Relaxed structures from a DFT study of Se on Mo's site in free-standing monolayer MoSSe (Janus 2H)

They can include metastable forms and reference structures, such as a clean host or a free molecule. Learned potentials proposed many of the starting structures, and made any amorphous part.

A slab (Mo35S36Se37, charge -2), relaxed in r2SCAN+rVV10:
108
Lattice="19.4219 0 0 -9.7109 16.8198 0 0 0 19" pbc="T T F"
Se 9.712 1.869 7.84
Se 12.958 1.866 7.844
Se -0.033 1.972 7.842
Se -1.62 4.706 7.836
Se 8.093 4.672 7.842
Se 11.335 4.672 7.84
Se 14.575 4.667 7.846
Se -3.237 7.484 7.834
Se 0.001 7.488 7.835
Se 3.237 7.478 7.838
Se 6.475 7.476 7.84
Se 9.714 7.48 7.84
Se 12.951 7.477 7.838
Se -4.848 10.275 7.834
Se -1.616 10.28 7.827
Se 1.615 10.279 7.828
Se 4.85 10.277 7.831
Se 8.095 10.288 7.844
Se 11.33 10.287 7.846
Se -6.446 13.064 7.837
Se -3.226 13.076 7.835
Se -0.002 13.079 7.827
Se 3.225 13.075 7.828
Se 6.461 13.08 7.841
Se -8.02 15.805 7.841
Se 8.018 15.842 7.81
Se -1.616 15.884 7.837
Se 1.614 15.881 7.83
Se 4.846 15.874 7.841
Se 16.203 1.849 7.88
Se 3.206 1.851 7.89
Se 6.464 1.868 7.853
Se 1.619 4.691 7.86
Se 4.849 4.665 7.854
Se 9.703 13.106 7.879
Se -4.839 15.876 7.859
Mo 8.094 2.803 9.532
Mo 11.329 2.802 9.528
Mo 14.566 2.803 9.542
Mo -3.23 5.639 9.535
Mo -0.002 5.644 9.54
Mo 3.241 5.627 9.543
Mo 6.475 5.608 9.532
Mo 9.714 5.608 9.528
Mo 12.953 5.61 9.529
Mo -4.848 8.414 9.526
Mo -1.618 8.424 9.524
Mo 1.616 8.421 9.525
Mo 4.851 8.412 9.527
Mo 8.092 8.41 9.528
Mo 11.336 8.411 9.529
Mo -6.443 11.203 9.535
Mo -3.225 11.207 9.524
Mo -0.002 11.212 9.519
Mo 3.224 11.207 9.521
Mo 6.449 11.2 9.53
Mo 9.711 11.211 9.542
Mo -4.825 13.996 9.54
Mo -1.61 14.009 9.525
Mo 1.606 14.008 9.521
Mo 4.823 13.998 9.527
Mo 8.051 13.986 9.546
Mo -3.217 16.813 9.542
Mo 0 16.815 9.526
Mo 3.213 16.804 9.53
Mo 6.427 16.797 9.546
Mo 4.857 2.805 9.552
Mo -1.668 2.913 9.576
Mo 1.61 2.878 9.576
Mo -8.025 13.919 9.575
Mo -6.413 16.775 9.576
Se 0.542 0.312 9.757
S 9.715 1.866 11.049
S 11.334 4.673 11.048
S 6.473 7.48 11.049
S 9.715 7.478 11.048
S 12.954 7.478 11.049
S -1.612 10.283 11.049
S 1.611 10.284 11.048
S 0 13.074 11.048
S 3.248 1.875 11.086
S 6.485 1.869 11.062
S 12.942 1.862 11.051
S 16.173 1.852 11.056
S 1.624 4.737 11.08
S 4.861 4.682 11.063
S 8.098 4.675 11.051
S 14.571 4.683 11.052
S -1.632 4.758 11.096
S -3.235 7.499 11.054
S -0.001 7.509 11.057
S 3.236 7.496 11.055
S -4.834 10.269 11.054
S 4.838 10.275 11.051
S 8.083 10.276 11.051
S 11.342 10.276 11.052
S -6.408 13.028 11.095
S -3.209 13.065 11.057
S 3.212 13.068 11.051
S 6.433 13.057 11.058
S 9.691 13.078 11.057
S 8.012 15.838 11.062
S -4.797 15.858 11.08
S -1.601 15.874 11.055
S 1.607 15.872 11.051
S 4.813 15.862 11.058
S -0.058 2.071 11.19
S -7.946 15.735 11.19

A slab (Mo35S36Se37, charge -2), relaxed in r2SCAN+rVV10:
108
Lattice="19.4219 0 0 -9.7109 16.8198 0 0 0 19" pbc="T T F"
Se -7.804 15.72 7.61
Se -3.235 7.474 7.839
Se -0.001 7.484 7.838
Se 3.239 7.478 7.838
Se 6.477 7.474 7.847
Se -4.846 10.27 7.843
Se -1.61 10.273 7.83
Se 1.62 10.278 7.828
Se 4.854 10.276 7.838
Se -3.202 13.063 7.828
Se 0.009 13.078 7.83
Se 3.228 13.079 7.837
Se 6.446 13.076 7.849
Se -1.606 15.882 7.843
Se 1.621 15.885 7.838
Se 3.163 1.836 7.914
Se 0.003 1.906 7.913
Se 6.454 1.862 7.86
Se 9.711 1.871 7.851
Se 12.962 1.868 7.861
Se 16.216 1.851 7.904
Se 4.84 4.649 7.862
Se -1.617 4.675 7.865
Se 1.61 4.7 7.85
Se 8.088 4.669 7.851
Se 11.333 4.671 7.851
Se 14.575 4.661 7.861
Se 9.713 7.482 7.851
Se 12.947 7.476 7.851
Se 8.105 10.304 7.862
Se 11.326 10.3 7.859
Se -6.433 13.057 7.87
Se 9.703 13.164 7.913
Se -4.813 15.864 7.871
Se 4.853 15.883 7.863
Se 8.059 15.864 7.908
Mo 8.086 2.8 9.541
Mo 11.329 2.803 9.541
Mo -3.235 5.635 9.545
Mo 0.001 5.646 9.544
Mo 3.234 5.632 9.542
Mo 6.47 5.604 9.538
Mo 9.71 5.608 9.537
Mo 12.949 5.608 9.541
Mo -4.845 8.409 9.534
Mo -1.616 8.42 9.528
Mo 1.618 8.422 9.526
Mo 4.852 8.412 9.531
Mo 8.094 8.416 9.537
Mo 11.33 8.418 9.541
Mo -3.214 11.204 9.528
Mo 0.005 11.21 9.521
Mo 3.226 11.208 9.526
Mo 6.451 11.203 9.541
Mo -4.785 13.976 9.541
Mo -1.598 14.002 9.528
Mo 1.611 14.01 9.528
Mo 4.821 13.996 9.543
Mo 0.007 16.812 9.534
Mo 3.213 16.805 9.544
Mo 4.842 2.783 9.559
Mo 14.57 2.802 9.563
Mo -1.635 2.857 9.593
Mo 1.585 2.898 9.576
Mo -6.448 11.183 9.553
Mo 9.722 11.236 9.557
Mo -7.984 14.034 9.579
Mo 7.995 14 9.574
Mo -6.435 16.718 9.58
Mo -3.197 16.813 9.554
Mo 6.419 16.808 9.591
Se -9.116 16.482 9.822
S 3.192 1.851 11.058
S 6.474 1.865 11.073
S 9.71 1.864 11.058
S 12.939 1.861 11.066
S 16.183 1.869 11.095
S -0.009 1.997 11.111
S -1.626 4.737 11.086
S 1.619 4.748 11.088
S 4.849 4.669 11.06
S 8.09 4.672 11.059
S 11.329 4.673 11.06
S 14.569 4.684 11.066
S -3.23 7.494 11.063
S 0.001 7.51 11.061
S 3.236 7.496 11.058
S 6.472 7.478 11.055
S 9.71 7.478 11.059
S 12.952 7.479 11.058
S -4.824 10.261 11.062
S -1.603 10.278 11.053
S 1.615 10.281 11.051
S 4.837 10.271 11.057
S 8.092 10.288 11.059
S 11.334 10.282 11.073
S -6.391 13.027 11.073
S 6.409 13.045 11.086
S -3.185 13.052 11.07
S 0.009 13.069 11.052
S 3.209 13.065 11.06
S 9.704 13.131 11.056
S -4.766 15.842 11.073
S 7.978 15.83 11.108
S -1.587 15.867 11.063
S 1.606 15.871 11.063
S 4.796 15.86 11.084
S -7.75 15.687 11.39

A slab (Mo35S36Se37, charge -2, net moment 2 μB), relaxed in r2SCAN+rVV10:
108
Lattice="19.4219 0 0 -9.7109 16.8198 0 0 0 19" pbc="T T F"
Se 6.464 1.868 7.843
Se 9.713 1.871 7.827
Se 12.957 1.868 7.833
Se -0.045 2.009 7.84
Se -1.624 4.723 7.831
Se 1.623 4.711 7.836
Se 4.85 4.664 7.844
Se 8.092 4.672 7.832
Se 11.333 4.672 7.829
Se 14.572 4.665 7.838
Se -3.241 7.487 7.818
Se 0.002 7.498 7.816
Se 3.24 7.483 7.82
Se 6.477 7.475 7.827
Se 9.713 7.478 7.829
Se 12.946 7.474 7.827
Se -4.848 10.269 7.818
Se -1.614 10.281 7.808
Se 1.618 10.281 7.806
Se 4.85 10.274 7.812
Se 8.097 10.286 7.833
Se 11.327 10.286 7.839
Se -6.433 13.052 7.832
Se -3.217 13.071 7.817
Se 0.002 13.079 7.806
Se 3.224 13.074 7.808
Se 6.45 13.066 7.826
Se -7.994 15.776 7.84
Se 8.013 15.839 7.833
Se -4.819 15.869 7.835
Se -1.61 15.883 7.82
Se 1.612 15.882 7.811
Se 4.83 15.871 7.826
Se 16.209 1.846 7.883
Se 3.211 1.853 7.889
Se 9.704 13.112 7.882
Mo 4.864 2.807 9.544
Mo 8.095 2.801 9.521
Mo 11.33 2.804 9.517
Mo 14.563 2.801 9.534
Mo -3.239 5.647 9.524
Mo 3.243 5.639 9.53
Mo 6.474 5.609 9.521
Mo 9.715 5.608 9.517
Mo 12.949 5.608 9.519
Mo 0.003 5.662 9.527
Mo -4.851 8.412 9.512
Mo -1.619 8.428 9.507
Mo 1.619 8.429 9.507
Mo 4.851 8.416 9.511
Mo 8.094 8.409 9.517
Mo 11.332 8.409 9.519
Mo -6.44 11.191 9.524
Mo -3.221 11.203 9.507
Mo 0.003 11.214 9.499
Mo 3.225 11.206 9.502
Mo 6.445 11.192 9.517
Mo 9.708 11.21 9.535
Mo -4.806 13.991 9.527
Mo -1.602 14.007 9.507
Mo 1.607 14.008 9.502
Mo 4.815 13.993 9.51
Mo 8.02 13.99 9.543
Mo -3.206 16.808 9.529
Mo 0.004 16.812 9.51
Mo 3.205 16.805 9.517
Mo 6.415 16.766 9.544
Mo -1.66 2.926 9.573
Mo 1.594 2.932 9.578
Mo -8.009 13.919 9.573
Mo -6.373 16.733 9.578
Se 0.697 0.401 9.679
S 16.181 1.85 11.046
S 6.488 1.866 11.05
S 9.716 1.863 11.036
S 12.939 1.86 11.041
S 4.86 4.685 11.05
S 8.097 4.674 11.039
S 11.331 4.672 11.039
S 14.568 4.682 11.043
S -3.237 7.505 11.041
S 0.001 7.524 11.042
S 3.238 7.507 11.04
S 6.472 7.482 11.036
S 9.712 7.476 11.039
S 12.952 7.477 11.038
S -4.83 10.263 11.041
S -1.607 10.285 11.031
S 1.613 10.288 11.03
S 4.834 10.273 11.037
S 8.081 10.274 11.041
S 11.34 10.274 11.043
S 6.413 13.04 11.049
S -3.195 13.058 11.042
S 0.005 13.072 11.03
S 3.208 13.064 11.033
S 9.693 13.085 11.047
S 7.996 15.83 11.021
S -1.591 15.87 11.04
S 1.603 15.868 11.037
S 4.788 15.852 11.05
S 3.253 1.877 11.073
S -1.631 4.779 11.077
S 1.626 4.773 11.085
S -6.388 13.018 11.076
S -4.763 15.841 11.085
S -0.061 2.11 11.194
S -7.914 15.712 11.194

A slab (Mo35S36Se37, charge -2), relaxed in HSE06:
108
Lattice="19.289 0 0 -9.6445 16.7047 0 0 0 19" pbc="T T F"
Se 9.645 1.856 7.844
Se 12.868 1.853 7.849
Se -0.026 1.959 7.841
Se 8.038 4.64 7.845
Se 11.258 4.64 7.845
Se -1.608 4.667 7.845
Se -3.214 7.431 7.841
Se 0 7.434 7.842
Se 3.214 7.426 7.843
Se 6.43 7.425 7.844
Se 9.648 7.429 7.845
Se 12.862 7.426 7.844
Se -4.816 10.205 7.841
Se -1.607 10.209 7.834
Se 1.603 10.207 7.833
Se 4.816 10.207 7.835
Se 8.039 10.217 7.849
Se -6.407 12.978 7.845
Se -3.206 12.987 7.842
Se -0.003 12.989 7.833
Se 3.203 12.986 7.834
Se 6.416 12.991 7.847
Se -7.961 15.703 7.841
Se 7.969 15.737 7.825
Se -1.606 15.774 7.843
Se 1.603 15.772 7.835
Se 4.814 15.766 7.847
Se 3.186 1.839 7.891
Se 16.09 1.835 7.886
Se 6.421 1.854 7.857
Se 4.816 4.634 7.857
Se 14.475 4.636 7.852
Se 1.608 4.656 7.865
Se 11.252 10.217 7.852
Se 9.634 13.016 7.886
Se -4.809 15.769 7.865
Mo 4.825 2.786 9.546
Mo 8.039 2.784 9.527
Mo 11.251 2.783 9.524
Mo 14.463 2.785 9.539
Mo -3.21 5.599 9.534
Mo 0 5.602 9.538
Mo 3.219 5.588 9.539
Mo 6.431 5.569 9.527
Mo 9.647 5.569 9.523
Mo 12.863 5.572 9.526
Mo -4.815 8.356 9.524
Mo -1.607 8.364 9.522
Mo 1.605 8.362 9.522
Mo 4.817 8.354 9.522
Mo 8.036 8.351 9.524
Mo 11.257 8.353 9.526
Mo -6.401 11.125 9.534
Mo -3.204 11.131 9.522
Mo -0.003 11.135 9.516
Mo 3.201 11.129 9.518
Mo 6.404 11.122 9.527
Mo 9.644 11.133 9.539
Mo -4.793 13.904 9.538
Mo -1.6 13.913 9.522
Mo 1.595 13.912 9.518
Mo 4.79 13.902 9.525
Mo 7.996 13.885 9.545
Mo -3.196 16.699 9.539
Mo -0.001 16.699 9.522
Mo 3.19 16.689 9.527
Mo 6.379 16.686 9.545
Mo -1.656 2.883 9.571
Mo 1.607 2.853 9.571
Mo -7.975 13.829 9.571
Mo -6.37 16.669 9.571
Se 0.519 0.3 9.772
S 12.85 1.848 11.04
S 16.058 1.84 11.047
S 9.647 1.853 11.037
S 8.042 4.643 11.04
S 11.255 4.641 11.037
S 14.469 4.651 11.043
S -3.213 7.446 11.045
S 3.214 7.444 11.044
S 6.428 7.428 11.037
S 9.647 7.426 11.037
S 12.865 7.427 11.039
S 0 7.454 11.047
S -4.802 10.199 11.045
S -1.601 10.212 11.04
S 1.6 10.212 11.037
S 4.804 10.204 11.041
S 8.026 10.204 11.04
S 11.263 10.205 11.043
S -3.189 12.977 11.047
S 0 12.984 11.037
S 3.19 12.978 11.041
S 6.388 12.966 11.049
S 9.623 12.986 11.047
S -1.591 15.766 11.044
S 1.594 15.763 11.041
S 4.779 15.754 11.049
S 3.23 1.865 11.075
S 6.442 1.857 11.05
S 4.83 4.65 11.05
S -1.62 4.719 11.084
S 1.615 4.701 11.069
S -6.368 12.942 11.084
S 7.955 15.729 11.055
S -4.766 15.752 11.069
S -0.048 2.045 11.175
S -7.898 15.64 11.175

A slab (Mo35S36Se37, charge -2), relaxed in HSE06:
108
Lattice="19.289 0 0 -9.6445 16.7047 0 0 0 19" pbc="T T F"
Se -7.759 15.616 7.631
Se 1.597 4.671 7.849
Se -3.214 7.423 7.839
Se -0.004 7.433 7.838
Se 3.215 7.429 7.838
Se 6.431 7.423 7.847
Se -4.815 10.2 7.846
Se -1.601 10.204 7.832
Se 1.607 10.208 7.829
Se 4.818 10.206 7.838
Se -3.183 12.974 7.832
Se 0.007 12.989 7.832
Se 3.204 12.991 7.837
Se 6.398 12.985 7.848
Se -1.597 15.774 7.846
Se 1.608 15.777 7.839
Se 3.139 1.825 7.917
Se 6.409 1.849 7.861
Se 16.099 1.841 7.9
Se 0.004 1.891 7.913
Se 9.641 1.858 7.852
Se 12.869 1.856 7.861
Se -1.608 4.639 7.866
Se 4.806 4.618 7.863
Se 8.031 4.637 7.851
Se 11.253 4.64 7.851
Se 14.471 4.632 7.861
Se 9.644 7.431 7.851
Se 12.856 7.426 7.852
Se 8.048 10.233 7.862
Se 11.248 10.23 7.861
Se -6.392 12.969 7.875
Se 9.633 13.074 7.916
Se -4.783 15.756 7.876
Se 4.822 15.777 7.865
Se 8.005 15.754 7.91
Mo 8.029 2.782 9.534
Mo 11.248 2.785 9.533
Mo -3.216 5.596 9.537
Mo 0 5.608 9.536
Mo 3.211 5.594 9.534
Mo 6.425 5.566 9.529
Mo 9.642 5.57 9.529
Mo 12.856 5.571 9.533
Mo -4.813 8.351 9.527
Mo -1.607 8.362 9.521
Mo 1.605 8.365 9.518
Mo 4.818 8.355 9.523
Mo 8.036 8.358 9.529
Mo 11.25 8.361 9.534
Mo -6.406 11.106 9.548
Mo -3.194 11.127 9.523
Mo 0.004 11.134 9.514
Mo 3.202 11.131 9.518
Mo 6.405 11.126 9.533
Mo -4.753 13.881 9.537
Mo -1.589 13.907 9.523
Mo 1.599 13.915 9.521
Mo 4.787 13.9 9.535
Mo -3.177 16.699 9.549
Mo 0.006 16.697 9.527
Mo 3.19 16.691 9.537
Mo -1.633 2.832 9.582
Mo 4.808 2.765 9.551
Mo 14.465 2.785 9.554
Mo 1.574 2.882 9.567
Mo 9.654 11.158 9.551
Mo -7.933 13.932 9.578
Mo 7.936 13.901 9.565
Mo -6.387 16.608 9.578
Mo 6.375 16.703 9.581
Se -9.06 16.372 9.839
S 3.167 1.846 11.044
S 9.642 1.852 11.043
S 4.814 4.639 11.045
S 8.033 4.641 11.044
S 11.248 4.642 11.046
S -3.209 7.441 11.048
S 3.211 7.446 11.042
S 6.425 7.427 11.039
S 9.641 7.427 11.044
S 12.861 7.428 11.043
S -0.001 7.457 11.046
S -4.793 10.19 11.049
S -1.593 10.207 11.039
S 1.602 10.211 11.037
S 4.802 10.201 11.042
S 8.034 10.216 11.044
S 0.008 12.98 11.038
S 3.186 12.976 11.045
S 9.629 13.039 11.043
S -1.577 15.76 11.049
S 1.595 15.763 11.048
S 12.847 1.849 11.051
S 6.429 1.854 11.06
S 16.066 1.86 11.081
S -0.005 1.98 11.093
S -1.617 4.701 11.069
S 1.606 4.719 11.073
S 14.466 4.654 11.051
S 11.253 10.21 11.06
S -6.347 12.937 11.063
S -3.163 12.963 11.058
S 6.361 12.955 11.072
S -4.733 15.733 11.064
S 7.927 15.719 11.091
S 4.765 15.754 11.068
S -7.698 15.58 11.369

A slab (Mo35S36Se37, charge -2, net moment 2 μB), relaxed in HSE06:
108
Lattice="19.289 0 0 -9.6445 16.7047 0 0 0 19" pbc="T T F"
Se 9.648 1.857 7.838
Se 12.859 1.857 7.847
Se -0.08 2.029 7.823
Se 8.036 4.64 7.848
Se 11.251 4.647 7.847
Se -1.628 4.71 7.844
Se -3.225 7.445 7.84
Se 0.005 7.438 7.837
Se 3.219 7.418 7.843
Se 6.435 7.422 7.848
Se 12.853 7.434 7.849
Se -4.817 10.211 7.84
Se -1.597 10.202 7.827
Se 1.614 10.199 7.827
Se 4.823 10.197 7.835
Se -3.18 12.968 7.833
Se 0.016 12.976 7.82
Se 3.211 12.975 7.828
Se -4.726 15.73 7.806
Se -1.572 15.763 7.828
Se 1.608 15.765 7.825
Se 4.789 15.757 7.842
Se 3.186 1.824 7.905
Se 6.428 1.848 7.855
Se 16.077 1.834 7.9
Se 4.815 4.622 7.861
Se 14.462 4.641 7.857
Se 1.609 4.654 7.867
Se 9.646 7.435 7.85
Se 8.047 10.223 7.859
Se 11.251 10.231 7.865
Se -6.393 12.985 7.856
Se 6.414 12.978 7.854
Se 9.644 13.044 7.906
Se -7.937 15.744 7.893
Se 7.954 15.743 7.88
Mo 4.834 2.776 9.548
Mo 8.044 2.778 9.525
Mo 11.247 2.786 9.524
Mo 14.446 2.786 9.543
Mo -3.23 5.618 9.537
Mo -0.002 5.616 9.538
Mo 3.218 5.584 9.542
Mo 6.429 5.566 9.531
Mo 9.643 5.573 9.527
Mo 12.854 5.578 9.53
Mo 4.82 8.349 9.525
Mo -4.821 8.367 9.527
Mo -1.604 8.366 9.52
Mo 1.611 8.36 9.52
Mo 8.038 8.355 9.531
Mo 11.253 8.362 9.534
Mo -6.394 11.131 9.541
Mo -3.19 11.121 9.519
Mo 0.01 11.127 9.51
Mo 3.208 11.122 9.515
Mo 6.405 11.114 9.532
Mo -4.749 13.897 9.533
Mo -1.572 13.901 9.511
Mo 1.605 13.903 9.51
Mo 4.783 13.896 9.525
Mo -3.157 16.672 9.528
Mo 0.016 16.693 9.514
Mo 3.178 16.688 9.524
Mo -1.68 2.931 9.572
Mo 1.567 2.86 9.582
Mo 9.645 11.15 9.551
Mo -7.951 13.86 9.582
Mo 7.969 13.9 9.566
Mo -6.193 16.604 9.575
Mo 6.346 16.65 9.561
Se 0.551 0.429 9.684
S 6.452 1.839 11.041
S 9.65 1.846 11.034
S 12.839 1.847 11.042
S 16.049 1.845 11.048
S 8.04 4.637 11.04
S 11.248 4.643 11.04
S 14.456 4.656 11.047
S 3.216 7.44 11.046
S 6.429 7.425 11.042
S 9.645 7.428 11.045
S 12.86 7.434 11.044
S -3.219 7.462 11.047
S 0.004 7.462 11.048
S -4.795 10.206 11.049
S -1.588 10.208 11.037
S 1.608 10.208 11.035
S 4.804 10.195 11.044
S 8.03 10.209 11.05
S -3.155 12.962 11.041
S 0.017 12.974 11.032
S 3.19 12.968 11.039
S 7.907 15.725 11.045
S -1.556 15.751 11.037
S 1.596 15.753 11.037
S 3.23 1.839 11.057
S 4.828 4.638 11.053
S 1.611 4.707 11.077
S -1.634 4.757 11.084
S 11.264 10.217 11.051
S 6.37 12.949 11.06
S -6.344 12.958 11.081
S 9.638 13.015 11.061
S -7.868 15.721 11.129
S -4.665 15.707 11.114
S 4.738 15.741 11.061
S -0.099 2.103 11.194

A slab (Mo35S36Se37, charge +2), relaxed in rev-vdW-DF2:
108
Lattice="19.416 0 0 -9.708 16.8147 0 0 0 19" pbc="T T F"
Se -6.409 13.008 7.745
Se -3.21 13.058 7.748
Se 6.46 1.886 7.781
Se 9.703 1.882 7.766
Se 12.94 1.88 7.796
Se -1.618 4.657 7.841
Se 1.63 4.716 7.832
Se 4.852 4.665 7.814
Se 8.084 4.68 7.778
Se 11.319 4.678 7.773
Se 14.555 4.666 7.802
Se -3.237 7.461 7.783
Se -0.001 7.468 7.796
Se 3.244 7.472 7.795
Se 6.473 7.471 7.781
Se 9.704 7.477 7.776
Se 12.937 7.469 7.774
Se -4.845 10.25 7.766
Se -1.611 10.26 7.763
Se 1.621 10.264 7.771
Se 4.852 10.263 7.782
Se 8.093 10.279 7.788
Se 11.322 10.276 7.777
Se 6.418 13.048 7.795
Se 0.008 13.07 7.756
Se 3.223 13.073 7.779
Se 9.69 13.114 7.816
Se -7.937 15.788 7.761
Se -4.827 15.869 7.758
Se -1.606 15.883 7.753
Se 1.615 15.886 7.767
Se 4.833 15.892 7.823
Se 0.085 1.929 7.943
Se 3.212 1.856 7.882
Se 16.188 1.864 7.874
Se 7.994 15.796 7.915
Mo -7.971 13.983 9.449
Mo 6.503 0.004 9.473
Mo 9.705 0.005 9.47
Mo 12.905 0.006 9.507
Mo 4.868 2.801 9.535
Mo 8.09 2.807 9.484
Mo 11.311 2.813 9.487
Mo 14.53 2.816 9.535
Mo -0.004 5.63 9.537
Mo 3.251 5.63 9.53
Mo 6.478 5.614 9.501
Mo 9.705 5.61 9.485
Mo 12.929 5.611 9.493
Mo 16.164 5.617 9.516
Mo -1.622 8.41 9.491
Mo 1.621 8.414 9.497
Mo 4.861 8.406 9.498
Mo 8.088 8.408 9.491
Mo 11.325 8.41 9.485
Mo 14.559 8.398 9.486
Mo -3.224 11.197 9.469
Mo 0.002 11.206 9.473
Mo 3.228 11.202 9.487
Mo 6.46 11.192 9.502
Mo 9.717 11.214 9.494
Mo 12.958 11.181 9.485
Mo -4.816 13.984 9.461
Mo -1.606 14.006 9.462
Mo 1.604 14.012 9.478
Mo 4.814 14.002 9.513
Mo 16.075 0 9.605
Mo 1.654 2.928 9.61
Mo 17.759 2.858 9.615
Mo 7.983 13.917 9.566
Mo -6.355 16.76 9.562
Se 18.801 0.322 9.836
S 6.504 1.861 11.036
S 9.699 1.868 11.016
S 12.895 1.879 11.045
S 8.099 4.673 11.024
S 11.31 4.679 11.025
S 14.529 4.698 11.049
S -3.246 7.492 11.035
S -0.006 7.512 11.046
S 3.248 7.505 11.046
S 6.48 7.479 11.035
S 9.708 7.474 11.021
S 12.935 7.478 11.025
S -4.836 10.263 11.015
S -1.614 10.281 11.015
S 1.61 10.282 11.025
S 4.841 10.263 11.032
S 8.102 10.268 11.03
S 11.329 10.27 11.028
S -6.412 13.044 11.02
S -3.206 13.061 11.004
S -0.007 13.073 11.009
S 3.192 13.062 11.031
S 9.734 13.107 11.007
S -7.953 15.844 10.965
S -4.736 15.829 11.033
S -1.6 15.87 11.005
S 1.58 15.876 11.023
S 3.257 1.856 11.082
S 16.098 1.907 11.133
S -1.653 4.747 11.094
S 4.881 4.684 11.056
S 1.639 4.79 11.11
S 6.376 13.006 11.077
S 4.741 15.861 11.081
S 7.844 15.684 11.246
S 0.047 2.135 11.255

A slab (Mo35S36Se37, charge +1, net moment 1 μB), relaxed in rev-vdW-DF2:
108
Lattice="19.416 0 0 -9.708 16.8147 0 0 0 19" pbc="T T F"
Se 6.479 1.877 7.821
Se 9.714 1.876 7.804
Se 12.952 1.871 7.813
Se -1.627 4.727 7.825
Se 1.633 4.69 7.837
Se 4.865 4.671 7.821
Se 8.098 4.675 7.804
Se 11.331 4.673 7.806
Se 14.563 4.662 7.823
Se -3.244 7.48 7.806
Se 0.003 7.485 7.807
Se 3.242 7.475 7.803
Se 6.481 7.474 7.804
Se 9.713 7.475 7.806
Se 12.941 7.471 7.806
Se -4.851 10.264 7.806
Se -1.621 10.274 7.796
Se 1.612 10.272 7.792
Se 4.847 10.264 7.796
Se 8.096 10.279 7.813
Se 11.32 10.278 7.822
Se -6.428 13.041 7.824
Se 6.435 13.044 7.806
Se -3.224 13.074 7.807
Se -0.006 13.075 7.792
Se 3.215 13.066 7.791
Se 7.97 15.809 7.825
Se -4.828 15.883 7.836
Se -1.613 15.885 7.803
Se 1.605 15.88 7.796
Se 4.807 15.865 7.806
Se 16.206 1.849 7.874
Se 3.235 1.867 7.868
Se -0.043 2.005 7.88
Se 9.705 13.106 7.873
Se -7.992 15.774 7.881
Mo 6.501 0.004 9.531
Mo 9.707 0.002 9.51
Mo 4.878 2.816 9.546
Mo 8.103 2.81 9.517
Mo 11.329 2.805 9.516
Mo 14.557 2.798 9.539
Mo -3.249 5.633 9.53
Mo 0.007 5.641 9.535
Mo 3.254 5.627 9.531
Mo 6.486 5.611 9.517
Mo 9.713 5.607 9.514
Mo 12.943 5.608 9.519
Mo -1.621 8.416 9.512
Mo 1.622 8.416 9.511
Mo 4.855 8.405 9.51
Mo 8.094 8.407 9.516
Mo 11.329 8.404 9.519
Mo 14.56 8.405 9.517
Mo -6.453 11.184 9.53
Mo -3.229 11.203 9.512
Mo -0.004 11.208 9.503
Mo 3.223 11.2 9.503
Mo 6.453 11.179 9.519
Mo 9.702 11.205 9.539
Mo -4.82 13.999 9.535
Mo -1.609 14.011 9.511
Mo 1.604 14.006 9.503
Mo 4.812 13.987 9.509
Mo 3.201 16.813 9.518
Mo -1.651 2.925 9.588
Mo 1.654 2.882 9.592
Mo -8.002 13.919 9.588
Mo 7.995 13.978 9.551
Mo 6.396 16.746 9.552
Mo -6.383 16.804 9.592
Se 0.591 0.339 9.713
S 9.716 1.87 11.049
S 6.478 7.478 11.049
S -1.613 10.278 11.047
S 1.611 10.279 11.043
S 4.833 10.262 11.048
S 0 13.07 11.043
S 3.203 13.059 11.046
S 7.968 15.81 11.039
S 1.596 15.869 11.048
S 3.29 1.898 11.117
S 6.506 1.879 11.065
S 12.93 1.867 11.061
S 16.179 1.856 11.069
S 4.88 4.694 11.065
S 8.103 4.678 11.052
S 11.326 4.673 11.05
S 14.55 4.678 11.063
S -1.635 4.779 11.096
S 1.646 4.75 11.092
S -3.242 7.497 11.058
S 0.004 7.51 11.057
S 3.243 7.496 11.054
S 9.71 7.47 11.05
S 12.944 7.472 11.055
S -4.836 10.257 11.058
S 8.081 10.262 11.061
S 11.327 10.26 11.063
S -6.387 13.008 11.096
S 6.398 13.022 11.066
S -3.202 13.062 11.057
S 9.697 13.08 11.069
S 4.768 15.844 11.066
S -4.77 15.863 11.092
S -1.594 15.875 11.054
S -0.045 2.12 11.209
S -7.892 15.714 11.209
